Relaxed structures from a DFT study of C on As's site at the perfect screw dislocation in GaAs (F-43m)

They can include metastable forms and reference structures, such as a clean host or a free molecule. Learned potentials proposed many of the starting structures, and made any amorphous part.

The defect in the dipole's cell (As287CGa288, charge +1), relaxed in r2SCAN:
576
Lattice="21.2493 -19.6576 2.0034 20.655 19.6576 -2.0062 0 0 16.0337" pbc="T T T"
Ga 30.105 10.228 -0.978
As 27.777 9.454 -0.754
Ga 13.837 6.889 -0.673
As 13.84 9.345 -0.742
As 25.466 6.162 -0.551
Ga 16.153 10.178 -0.595
Ga 23.122 10.259 -0.57
As 16.15 12.635 -0.559
Ga 25.43 13.555 -0.596
As 18.509 6.123 -0.502
Ga 20.818 6.964 -0.485
As 20.809 9.419 -0.529
As 23.114 12.715 -0.509
Ga 18.46 13.475 -0.473
Ga 18.54 3.671 -0.354
As 18.434 15.93 -0.325
Ga 20.737 16.782 -0.297
Ga 16.433 0.38 -0.04
Ga 23.301 0.443 -0.012
Ga 40.721 0.403 0.03
As 20.658 19.232 -0.031
As 27.801 -0.368 0.127
Ga 5.79 0.483 0.111
As 25.717 -3.636 0.409
Ga 14.124 -2.955 0.383
As 5.689 2.923 0.385
Ga 35.988 3.612 0.415
Ga 28.056 -2.822 0.484
As 33.66 2.741 0.565
Ga 8.004 3.698 0.622
As 11.854 -3.884 0.692
As 8.008 6.166 0.736
Ga 11.812 -6.3 0.77
As 30.378 -6.903 0.871
Ga 31.282 6.932 0.892
As 10.33 9.411 0.988
As 31.286 9.392 0.973
As 9.46 -6.975 1.116
Ga 10.327 6.946 1.066
Ga 32.694 -6.127 1.203
As 28.946 6.19 1.21
Ga 12.661 10.18 1.209
As 32.655 -3.626 1.305
As 12.727 2.785 1.334
Ga 28.856 3.754 1.312
Ga 26.612 10.277 1.288
As 15.016 6.091 1.377
Ga 24.293 6.998 1.45
As 17.322 9.379 1.426
As 24.293 9.452 1.419
As 26.616 12.738 1.36
Ga 14.975 13.453 1.428
Ga 7.042 -2.769 1.526
Ga 15.031 3.633 1.524
As 21.986 6.154 1.528
Ga 17.33 6.922 1.478
Ga 19.634 10.217 1.475
As 19.624 12.672 1.525
Ga 21.934 13.512 1.52
As 4.74 -3.643 1.582
Ga 35.001 -2.919 1.589
As 26.624 2.821 1.623
As 10.716 -0.569 1.662
As 19.71 2.849 1.686
Ga 22.009 3.7 1.678
As 21.899 15.965 1.678
As 34.823 -0.472 1.922
Ga 12.95 0.369 1.921
As 17.509 -0.454 2.028
As 24.46 -0.391 2.05
Ga 2.283 0.439 2.002
Ga 19.802 0.403 1.978
Ga 37.18 0.375 2.014
As 6.96 -0.333 2.094
As 20.006 -16.804 2.289
Ga 22.312 -15.95 2.306
As 22.195 -3.688 2.291
Ga 17.571 -2.906 2.278
Ga 24.489 -2.833 2.349
Ga 26.787 0.372 2.307
As 22.285 -13.495 2.443
As 19.927 -6.985 2.445
As 15.27 -3.755 2.405
As 37.16 2.817 2.378
Ga 4.535 3.733 2.406
Ga 17.628 -12.741 2.486
Ga 24.597 -12.655 2.519
As 17.62 -10.285 2.54
Ga 19.936 -9.441 2.493
Ga 15.279 -6.209 2.538
Ga 22.238 -6.139 2.453
As 15.306 -13.586 2.579
As 24.594 -10.194 2.55
As 26.903 -6.889 2.612
Ga 10.613 -2.916 2.612
Ga 26.906 -9.351 2.687
As 29.205 -3.536 2.671
As 9.176 3.013 2.723
Ga 32.457 3.562 2.726
Ga 12.962 -9.486 2.753
As 12.967 -7.036 2.77
Ga 29.209 -6.045 2.826
As 32.446 6.042 2.82
Ga 30.109 10.239 3.03
Ga 9.079 0.607 3.069
As 11.521 6.112 3.138
As 33.912 -7.021 3.194
Ga 8.288 -6.103 3.184
As 30.081 2.833 3.212
Ga 11.524 3.643 3.232
Ga 13.839 6.919 3.336
Ga 27.774 6.993 3.257
As 13.829 9.381 3.265
As 27.784 9.45 3.258
As 8.315 -3.633 3.36
Ga 31.515 -2.907 3.4
As 25.459 6.189 3.446
Ga 16.149 10.191 3.411
Ga 23.117 10.251 3.44
As 16.141 12.648 3.445
Ga 25.425 13.547 3.405
As 18.501 6.112 3.506
Ga 20.811 6.958 3.522
As 20.804 9.413 3.478
As 23.111 12.706 3.498
Ga 18.453 13.484 3.535
As 36.207 -3.747 3.565
Ga 3.545 -2.835 3.646
As 16.218 2.809 3.589
Ga 25.474 3.743 3.582
Ga 38.514 -2.905 3.693
As 23.178 2.88 3.696
Ga 18.527 3.656 3.654
As 18.423 15.94 3.681
Ga 20.727 16.791 3.714
As 38.441 -0.452 3.942
Ga 29.498 0.555 3.904
As 3.388 -0.395 3.987
As 20.963 -0.427 4.003
C 27.75 -0.316 4.027
Ga 16.271 0.371 3.973
Ga 23.241 0.426 3.983
Ga 40.741 0.404 3.996
As 20.636 19.24 3.986
As 13.942 -0.483 4.072
Ga 5.656 0.439 4.074
Ga 33.822 0.406 4.081
As 23.481 -16.77 4.285
Ga 18.825 -15.995 4.322
As 18.734 -3.731 4.296
Ga 21.033 -2.876 4.269
Ga 27.874 -2.354 4.309
Ga 18.758 -6.185 4.441
As 25.712 -3.574 4.396
Ga 14.079 -2.928 4.39
As 5.71 2.908 4.394
Ga 35.988 3.641 4.446
As 18.802 -13.538 4.469
As 25.762 -13.47 4.529
Ga 21.118 -12.689 4.455
As 21.113 -10.229 4.498
Ga 23.43 -9.377 4.538
As 16.447 -7.032 4.527
As 23.432 -6.912 4.482
As 31.579 -0.573 4.516
Ga 14.126 -12.794 4.632
Ga 16.448 -9.488 4.56
Ga 25.754 -6.051 4.575
As 33.672 2.804 4.649
Ga 28.075 -12.65 4.702
As 14.132 -10.336 4.705
As 28.074 -10.195 4.71
As 11.745 -3.666 4.678
Ga 7.998 3.834 4.681
Ga 11.758 -6.151 4.769
As 7.987 6.257 4.759
Ga 30.397 -9.411 4.939
As 30.401 -6.951 4.862
Ga 31.281 6.922 4.892
As 10.335 9.419 4.995
As 31.285 9.384 4.973
As 9.451 -6.955 5.13
Ga 10.332 6.959 5.072
Ga 32.756 -6.295 5.194
As 28.962 6.142 5.215
As 32.794 -3.876 5.296
Ga 28.922 3.686 5.329
Ga 12.663 10.181 5.251
Ga 26.602 10.28 5.288
As 12.721 2.735 5.372
As 15.01 6.074 5.38
As 17.319 9.376 5.429
As 24.289 9.445 5.429
As 26.6 12.733 5.368
Ga 14.979 13.443 5.449
Ga 7.061 -2.812 5.499
Ga 15.028 3.608 5.54
As 21.982 6.154 5.534
Ga 17.324 6.916 5.485
Ga 24.291 6.99 5.461
Ga 19.633 10.217 5.482
As 19.626 12.675 5.528
Ga 21.939 13.518 5.525
As 4.746 -3.658 5.582
Ga 35.066 -2.956 5.591
As 26.633 2.854 5.563
Ga 26.769 0.372 5.675
Ga 9.043 0.555 5.674
As 19.707 2.849 5.692
Ga 22.006 3.701 5.673
As 21.909 15.975 5.678
As 35.108 -0.502 5.919
As 17.506 -0.462 5.978
As 6.834 -0.39 6.024
As 24.441 -0.383 5.996
Ga 2.278 0.44 6.044
Ga 19.789 0.4 5.956
Ga 37.362 0.38 6.006
Ga 12.856 0.329 6.136
As 20.004 -16.807 6.289
Ga 22.31 -15.956 6.306
As 22.202 -3.686 6.31
Ga 17.561 -2.91 6.273
Ga 24.496 -2.82 6.346
As 22.287 -13.501 6.448
As 15.262 -3.763 6.385
As 37.191 2.813 6.379
Ga 4.532 3.732 6.387
Ga 17.63 -12.731 6.497
Ga 24.599 -12.657 6.526
Ga 19.937 -9.436 6.502
As 19.927 -6.982 6.456
Ga 15.275 -6.217 6.532
Ga 22.238 -6.138 6.461
As 29.208 -3.599 6.53
As 15.312 -13.566 6.605
As 17.621 -10.277 6.552
As 24.592 -10.2 6.555
As 26.909 -6.911 6.613
Ga 12.957 -9.49 6.725
Ga 26.909 -9.372 6.683
As 12.958 -7.035 6.715
As 9.171 2.87 6.656
Ga 29.218 -6.056 6.78
Ga 10.611 -3.016 6.825
Ga 32.415 3.648 6.784
As 32.458 6.107 6.843
As 31.676 -0.657 7.043
Ga 30.104 10.227 7.033
As 10.7 -0.59 7.085
As 11.506 6.104 7.142
Ga 8.267 -6.111 7.203
Ga 31.526 -3.088 7.207
Ga 11.48 3.641 7.208
Ga 27.767 7.002 7.235
As 27.776 9.451 7.247
As 33.911 -7.024 7.263
As 30.114 2.845 7.302
Ga 13.838 6.888 7.343
As 13.84 9.342 7.272
As 8.272 -3.654 7.399
As 25.469 6.15 7.44
Ga 16.153 10.176 7.422
Ga 23.12 10.26 7.447
Ga 25.428 13.558 7.416
As 18.508 6.124 7.515
Ga 20.817 6.965 7.53
As 20.807 9.421 7.488
As 16.151 12.633 7.456
As 23.112 12.717 7.508
Ga 18.46 13.474 7.544
As 36.218 -3.76 7.599
Ga 3.559 -2.825 7.646
As 16.242 2.816 7.606
Ga 25.487 3.688 7.585
Ga 38.517 -2.909 7.716
As 23.174 2.886 7.697
Ga 18.539 3.672 7.662
As 18.438 15.93 7.691
Ga 20.739 16.783 7.72
As 27.762 -0.402 7.914
Ga 33.831 0.333 7.877
As 38.451 -0.46 8
As 3.484 -0.381 8
As 20.949 -0.419 7.999
Ga 16.435 0.38 7.978
Ga 23.246 0.442 7.956
Ga 40.735 0.403 8.031
As 20.658 19.233 7.982
As 14.192 -0.504 8.062
Ga 5.789 0.483 8.127
As 23.474 -16.766 8.295
Ga 18.838 -15.987 8.331
As 18.723 -3.719 8.302
Ga 21.024 -2.868 8.273
Ga 29.958 0.534 8.324
Ga 18.753 -6.175 8.448
As 25.705 -3.652 8.402
Ga 14.124 -2.955 8.4
As 5.687 2.924 8.4
Ga 35.984 3.617 8.438
As 18.807 -13.536 8.474
As 25.764 -13.469 8.538
Ga 21.119 -12.694 8.46
As 21.107 -10.24 8.504
Ga 23.421 -9.4 8.545
As 16.441 -7.014 8.536
As 23.411 -6.946 8.487
Ga 28.028 -2.812 8.465
Ga 14.131 -12.744 8.648
Ga 16.447 -9.47 8.57
Ga 25.722 -6.103 8.573
As 33.674 2.74 8.608
Ga 8.003 3.697 8.638
Ga 28.071 -12.628 8.744
As 14.124 -10.283 8.714
As 28.075 -10.177 8.732
As 11.855 -3.884 8.708
Ga 11.811 -6.3 8.784
As 8.007 6.164 8.752
Ga 30.405 -9.403 8.949
As 30.399 -6.936 8.853
Ga 31.284 6.965 8.908
As 10.331 9.404 9.003
As 31.292 9.418 8.99
As 9.46 -6.975 9.128
Ga 10.326 6.941 9.082
Ga 32.716 -6.179 9.224
As 28.943 6.248 9.216
Ga 12.665 10.162 9.233
As 32.72 -3.703 9.316
Ga 28.948 3.826 9.28
Ga 26.611 10.282 9.291
As 12.727 2.787 9.353
As 15.016 6.092 9.396
As 17.321 9.38 9.446
As 24.297 9.443 9.429
As 26.615 12.741 9.37
Ga 14.981 13.441 9.449
Ga 7.04 -2.768 9.542
Ga 15.032 3.634 9.543
As 21.989 6.155 9.542
Ga 17.33 6.923 9.497
Ga 24.303 6.984 9.453
Ga 19.634 10.217 9.494
As 19.621 12.673 9.545
Ga 21.933 13.512 9.539
As 4.738 -3.64 9.598
Ga 35.043 -2.94 9.599
As 26.667 2.9 9.593
As 10.717 -0.568 9.68
As 19.713 2.85 9.703
Ga 22.012 3.701 9.684
As 21.896 15.966 9.698
As 34.936 -0.489 9.908
Ga 12.952 0.371 9.941
Ga 26.62 0.435 9.897
As 17.517 -0.451 10.048
As 24.355 -0.398 10.016
Ga 2.283 0.438 10.018
Ga 19.811 0.405 9.996
Ga 37.251 0.378 10.012
As 6.957 -0.332 10.111
As 20.01 -16.805 10.3
Ga 22.314 -15.951 10.32
As 22.2 -3.691 10.308
Ga 17.575 -2.903 10.297
Ga 24.501 -2.841 10.34
As 15.273 -3.749 10.422
As 37.181 2.818 10.387
Ga 4.535 3.731 10.423
As 22.285 -13.497 10.458
Ga 17.63 -12.739 10.502
Ga 24.596 -12.66 10.534
Ga 19.935 -9.442 10.507
As 19.923 -6.986 10.459
Ga 22.233 -6.144 10.464
As 15.313 -13.579 10.599
As 17.621 -10.282 10.555
As 24.592 -10.202 10.565
As 26.909 -6.904 10.622
Ga 15.283 -6.202 10.554
As 29.264 -3.628 10.625
Ga 10.614 -2.914 10.628
Ga 26.905 -9.359 10.698
As 9.175 3.014 10.741
Ga 32.479 3.655 10.732
Ga 12.968 -9.472 10.769
As 12.971 -7.024 10.786
Ga 29.238 -6.099 10.804
As 32.481 6.115 10.835
Ga 30.016 0.613 10.904
Ga 30.112 10.257 11.045
Ga 9.077 0.608 11.086
As 33.922 -7.046 11.224
Ga 8.289 -6.101 11.197
As 30.133 3.019 11.239
As 11.518 6.116 11.16
Ga 11.522 3.646 11.251
Ga 27.767 7.035 11.258
As 13.828 9.378 11.293
As 27.78 9.481 11.27
As 8.315 -3.631 11.374
Ga 31.569 -2.963 11.352
Ga 13.839 6.916 11.359
Ga 16.148 10.189 11.433
Ga 25.427 13.542 11.421
As 18.505 6.112 11.524
As 25.467 6.187 11.459
Ga 20.816 6.956 11.538
As 20.808 9.411 11.495
Ga 23.124 10.242 11.454
As 16.139 12.647 11.471
As 23.114 12.7 11.513
As 36.223 -3.76 11.588
As 16.222 2.811 11.608
Ga 25.48 3.734 11.573
Ga 18.452 13.483 11.557
Ga 38.524 -2.908 11.715
Ga 3.543 -2.836 11.665
As 23.185 2.89 11.71
Ga 18.532 3.656 11.672
As 18.42 15.939 11.709
Ga 20.724 16.79 11.737
As 27.921 -0.326 11.931
As 38.461 -0.455 11.965
As 3.383 -0.396 12.007
As 20.98 -0.421 12.031
Ga 16.283 0.373 11.995
Ga 23.256 0.445 11.999
Ga 33.954 0.376 12.033
Ga 40.754 0.403 12.019
As 20.631 19.24 12.016
As 13.951 -0.479 12.092
Ga 5.652 0.439 12.092
As 31.728 -0.588 12.201
As 23.481 -16.771 12.301
Ga 18.837 -15.993 12.336
As 18.745 -3.722 12.315
Ga 21.048 -2.872 12.287
As 25.692 -3.639 12.41
Ga 14.082 -2.923 12.408
As 5.709 2.908 12.412
As 18.805 -13.538 12.484
As 25.76 -13.473 12.545
Ga 21.118 -12.693 12.471
As 21.106 -10.237 12.514
As 16.457 -7.017 12.544
As 23.411 -6.939 12.494
Ga 18.766 -6.176 12.458
Ga 27.989 -2.769 12.456
Ga 36.012 3.646 12.453
Ga 14.152 -12.752 12.647
Ga 16.462 -9.47 12.577
Ga 23.421 -9.397 12.552
Ga 25.726 -6.1 12.581
As 33.707 2.788 12.611
Ga 28.073 -12.653 12.718
As 14.149 -10.303 12.722
As 28.072 -10.2 12.726
As 11.748 -3.659 12.695
Ga 7.997 3.835 12.7
Ga 11.762 -6.142 12.786
As 7.985 6.259 12.777
As 30.405 -6.97 12.875
Ga 31.29 6.959 12.899
Ga 30.398 -9.425 12.957
As 10.328 9.429 13.025
As 31.292 9.413 12.991
As 9.453 -6.941 13.147
Ga 10.328 6.965 13.095
Ga 32.758 -6.312 13.218
As 28.953 6.228 13.224
As 32.801 -3.893 13.294
Ga 28.918 3.794 13.269
Ga 12.658 10.186 13.277
Ga 26.603 10.28 13.313
As 12.721 2.736 13.389
As 15.012 6.073 13.4
As 17.322 9.375 13.448
As 24.293 9.439 13.448
As 26.601 12.733 13.39
Ga 7.061 -2.813 13.516
Ga 17.326 6.915 13.503
Ga 24.298 6.981 13.48
Ga 19.636 10.215 13.499
As 19.628 12.673 13.546
Ga 14.972 13.447 13.474
Ga 21.942 13.515 13.541
As 4.746 -3.661 13.599
Ga 35.071 -2.969 13.606
As 26.643 2.938 13.608
Ga 15.029 3.608 13.558
As 21.987 6.154 13.554
Ga 9.042 0.555 13.69
As 19.715 2.849 13.711
Ga 22.013 3.702 13.693
As 21.911 15.972 13.697
As 35.142 -0.511 13.939
Ga 26.73 0.502 13.921
As 17.525 -0.457 14.003
As 6.833 -0.391 14.041
As 24.453 -0.387 14.035
Ga 19.814 0.402 13.99
Ga 37.388 0.378 14.036
Ga 2.275 0.439 14.068
Ga 12.855 0.33 14.153
As 20.01 -16.807 14.307
Ga 22.313 -15.957 14.325
As 22.22 -3.677 14.328
Ga 17.568 -2.905 14.29
As 15.268 -3.756 14.402
Ga 24.531 -2.835 14.375
As 37.2 2.813 14.393
Ga 4.532 3.732 14.406
As 22.287 -13.502 14.466
Ga 17.64 -12.725 14.513
Ga 24.598 -12.661 14.544
Ga 19.942 -9.432 14.52
As 19.932 -6.976 14.473
Ga 15.283 -6.209 14.549
Ga 22.244 -6.134 14.478
As 15.325 -13.559 14.616
As 17.628 -10.271 14.569
As 24.587 -10.207 14.573
As 26.893 -6.927 14.628
As 29.204 -3.663 14.591
Ga 12.966 -9.473 14.741
Ga 26.903 -9.386 14.702
As 12.964 -7.021 14.733
As 31.694 -0.621 14.732
As 9.17 2.87 14.672
Ga 32.498 3.663 14.717
Ga 29.211 -6.122 14.806
Ga 10.611 -3.015 14.842
As 32.466 6.117 14.842
As 10.699 -0.59 15.101
Ga 8.268 -6.11 15.223
Ga 31.524 -3.045 15.161
Ga 11.479 3.642 15.225
As 11.505 6.106 15.16
As 33.901 -7.015 15.296
As 30.118 3.027 15.256
Ga 27.765 7.006 15.274
As 8.272 -3.653 15.417
Ga 29.795 0.671 15.404
As 36.198 -3.754 15.632
As 16.243 2.815 15.622
Ga 25.476 3.703 15.637
Ga 38.503 -2.907 15.741
Ga 3.561 -2.828 15.664
As 23.175 2.883 15.724
Ga 33.816 0.355 15.851
As 38.431 -0.459 16.048
As 3.485 -0.383 16.02
As 20.988 -0.413 16.04
As 14.192 -0.504 16.077
As 23.474 -16.767 16.315
Ga 18.846 -15.984 16.348
As 18.729 -3.716 16.318
Ga 21.032 -2.864 16.291
As 18.811 -13.534 16.493
Ga 21.123 -12.691 16.478
As 21.111 -10.236 16.523
As 23.416 -6.938 16.506
Ga 18.759 -6.171 16.467
As 25.764 -13.468 16.558
Ga 16.453 -9.466 16.587
Ga 23.425 -9.395 16.563
As 16.445 -7.01 16.554
Ga 25.728 -6.094 16.592
Ga 14.142 -12.737 16.656
As 14.128 -10.278 16.73
Ga 28.071 -12.625 16.764
As 28.073 -10.172 16.754
Ga 30.398 -9.384 16.981
